Relaxed crystal structures

FeCr3S6 (I41/amd), relaxed in r2SCAN:
{"group": "I4_1/amd", "origin": 2, "cell": {"a": 7.023, "c": 29.683}, "sites": [["Fe", "8e", 0, 0.25, 0.2064], ["Cr", "8c", 0, 0, 0], ["Cr", "16h", 0, 0.9903, 0.3325], ["S", "16h", 0, 0.9836, 0.2516], ["S", "16h", 0, 0.0187, 0.08], ["S", "16h", 0, 0.0156, 0.4136]]}

Fe3Cr8S16 (P-4m2), relaxed in r2SCAN:
{"group": "P-4m2", "cell": {"a": 7.032, "c": 9.93}, "sites": [["Fe", "1a", 0, 0, 0], ["Fe", "2g", 0, 0.5, 0.7463], ["Cr", "4j", 0.259, 0, 0.626], ["Cr", "4k", 0.2493, 0.5, 0.1286], ["S", "4j", 0.2347, 0, 0.3831], ["S", "4k", 0.265, 0.5, 0.8815], ["S", "4j", 0.2679, 0, 0.8671], ["S", "4k", 0.2313, 0.5, 0.3645]]}

CoFeCrS4 (P4122), relaxed in r2SCAN:
{"group": "P4_122", "cell": {"a": 7.005, "c": 9.873}, "sites": [["Cr", "4a", 0, 0.2508, 0], ["Fe", "4b", 0.5, 0.2522, 0], ["Co", "4c", 0.2476, 0.2476, 0.375], ["S", "8d", 0.9852, 0.2478, 0.2432], ["S", "8d", 0.5097, 0.2479, 0.2466]]}

Co4Fe3Cr5S16 (P2), relaxed in r2SCAN:
{"group": "P2", "cell": {"a": 7.002, "b": 7.014, "c": 9.879, "beta": 89.97}, "sites": [["Cr", "1a", 0, 0.251, 0], ["Cr", "1b", 0, 0.7513, 0.5], ["Cr", "2e", 0.7487, -0.0014, 0.2513], ["Cr", "1d", 0.5, 0.7508, 0.5], ["Fe", "1c", 0.5, 0.2535, 0], ["Fe", "2e", 0.7468, 0.5019, 0.2519], ["Co", "2e", 0.2483, 0.2499, 0.373], ["Co", "2e", 0.7535, 0.7531, 0.8754], ["S", "2e", 0.9843, 0.2474, 0.2427], ["S", "2e", 0.751, 0.9853, 0.4935], ["S", "2e", 0.0149, 0.752, 0.7428], ["S", "2e", 0.2479, 0.0152, 0.9925], ["S", "2e", 0.5111, 0.2476, 0.2463], ["S", "2e", 0.7505, 0.5136, 0.4958], ["S", "2e", 0.4904, 0.752, 0.744], ["S", "2e", 0.2475, 0.49, 0.9968]]}

Fe3Cr8S16 (I-42d), relaxed in r2SCAN:
{"group": "I-42d", "cell": {"a": 9.925, "c": 19.881}, "sites": [["Fe", "4a", 0, 0, 0], ["Fe", "8d", 0.2518, 0.25, 0.125], ["Cr", "16e", 0.6251, 0.629, 0.3126], ["Cr", "16e", 0.6305, 0.627, 0.815], ["S", "16e", 0.8658, 0.8672, 0.9328], ["S", "16e", 0.8667, 0.8655, 0.433], ["S", "16e", 0.3837, 0.3827, 0.1914], ["S", "16e", 0.1183, 0.1175, 0.1913]]}

Fe3Cr8S16 (C2/m), relaxed in r2SCAN:
{"group": "C2/m", "cell": {"a": 12.026, "b": 6.905, "c": 11.213, "beta": 89.98}, "sites": [["Fe", "2a", 0, 0, 0], ["Fe", "4f", 0.25, 0.25, 0.5], ["Cr", "4i", 0.0051, 0, 0.259], ["Cr", "4i", 0.5086, 0, 0.2485], ["Cr", "8j", 0.2476, 0.2553, 0.2382], ["S", "4i", 0.1652, 0, 0.1286], ["S", "4i", 0.6666, 0, 0.127], ["S", "8j", 0.4214, 0.2547, 0.1347], ["S", "4i", 0.8342, 0, 0.3701], ["S", "4i", 0.3333, 0, 0.3663], ["S", "8j", 0.0893, 0.2528, 0.3694]]}
